Relaxed structures: I4/m Hf5Te4(100) on Fdd2 Au2O3(010)

1 cell of Hf5Te4(100) on 2 of Au2O3(010), with [001] along [001]; the film is strained by +1.9% and −1.1% in the plane and −0.3% along its normal. The learned potential PET-MAD placed the film on the substrate, for up to three pairs of terminations. DFT then relaxed up to 6 Å on each side of the interface, with the rest of the substrate held and the rest of the film rigid, and the same atoms of each slab alone.

The interface (28 Au, 15 Hf, 42 O and 12 Te atoms), relaxed in r2SCAN+rVV10:
97
Lattice="3.8468 0 0 0 10.5419 0 0 0 53.76" pbc="T T F"
O 3.016 2.662 7.424
O 1.093 7.933 7.424
Au 0.563 1.391 7.938
Au 2.486 6.662 7.938
O 3.843 5.267 8.204
O 1.919 10.538 8.204
Au 2.688 3.848 8.943
Au 0.764 9.119 8.943
O 1.327 2.453 9.565
O 3.25 7.724 9.565
O 2.38 5.088 10.579
O 0.456 10.359 10.579
Au 1.875 1.235 11.062
Au 3.799 6.506 11.062
O 3.131 2.629 11.651
O 1.208 7.9 11.651
Au 1.897 4.037 12.223
Au 3.821 9.308 12.223
O 2.405 0.192 12.699
O 0.482 5.463 12.699
O 1.444 2.827 13.798
O 3.367 8.098 13.798
Au 2.864 1.401 14.269
Au 0.94 6.672 14.269
O 0.26 0 14.856
O 2.184 5.271 14.856
Au 0.94 3.87 15.444
Au 2.864 9.141 15.444
O 3.367 2.444 15.914
O 1.444 7.715 15.914
O 0.482 5.079 17.013
O 2.405 10.35 17.013
Au 3.825 1.234 17.484
Au 1.902 6.505 17.484
O 1.222 2.635 18.072
O 3.146 7.907 18.072
Au 3.825 4.037 18.659
Au 1.902 9.307 18.659
O 0.482 0.192 19.13
O 2.405 5.463 19.13
O 3.367 2.827 20.229
O 1.444 8.098 20.229
Au 0.94 1.401 20.699
Au 2.864 6.672 20.699
O 2.184 0 21.287
O 0.26 5.271 21.287
Au 2.864 3.87 21.875
Au 0.94 9.141 21.875
O 1.444 2.444 22.345
O 3.367 7.715 22.345
O 2.405 5.079 23.444
O 0.482 10.35 23.444
Au 1.891 1.256 23.915
Au 3.826 6.481 23.898
O 1.149 7.925 24.445
O 3.164 2.63 24.487
Au 3.719 9.279 25.018
Au 1.963 4.029 25.124
O 2.414 0.246 25.577
O 0.538 5.478 25.569
O 2.946 8.012 26.412
O 1.609 2.886 26.705
Au 2.896 1.426 27.185
Au 0.341 6.583 27.259
Au 1.581 9.124 27.439
O 1.772 5.561 28.142
O 0.038 10.294 28.127
Au 0.704 4.067 28.707
O 3.292 2.552 28.898
O 3.718 7.345 29.053
Hf 3.502 9.066 29.657
Te 1.588 0.756 30.184
Hf 3.521 2.674 30.847
Te 1.654 8.037 32.03
Hf 1.653 0.416 32.875
Te 1.642 3.521 32.997
Hf 3.58 8.868 34.077
Hf 3.575 1.939 34.591
Te 3.576 6.15 34.978
Te 1.656 10.34 35.693
Hf 1.652 4.221 35.984
Hf 1.652 7.579 36.587
Te 3.578 2.591 37.439
Hf 3.577 5.598 37.983
Te 3.576 8.606 38.531
Hf 1.659 3.61 39.38
Hf 1.654 6.977 39.981
Te 1.651 0.856 40.27
Te 3.579 5.053 40.988
Hf 3.575 9.433 41.31
Hf 3.575 2.329 41.915
Te 1.651 7.766 42.803
Hf 1.646 0.306 43.249
Te 1.651 3.325 43.921
Hf 3.573 9.051 44.55
Hf 3.572 1.518 45.132
Te 1.651 10.276 46.368

The strained slab of I4/m Hf5Te4(100) alone (15 Hf and 12 Te atoms), relaxed in r2SCAN+rVV10:
27
Lattice="3.8468 0 0 0 10.5419 0 0 0 30.24" pbc="T T F"
Te 1.658 0.939 6.791
Hf 3.581 9.705 7.989
Hf 3.581 2.202 8.583
Te 1.658 7.902 9.215
Hf 1.658 0.395 9.861
Te 1.657 3.459 10.321
Hf 3.581 8.869 11.223
Hf 3.581 1.808 11.79
Te 3.579 6.162 12.114
Te 1.659 10.36 12.83
Hf 1.655 4.241 13.12
Hf 1.655 7.599 13.723
Te 3.58 2.611 14.575
Hf 3.58 5.618 15.12
Te 3.579 8.626 15.668
Hf 1.661 3.63 16.516
Hf 1.657 6.997 17.118
Te 1.654 0.875 17.406
Te 3.582 5.073 18.124
Hf 3.577 9.453 18.447
Hf 3.578 2.348 19.052
Te 1.654 7.786 19.939
Hf 1.649 0.326 20.385
Te 1.654 3.345 21.058
Hf 3.576 9.07 21.686
Hf 3.575 1.537 22.268
Te 1.654 10.296 23.505
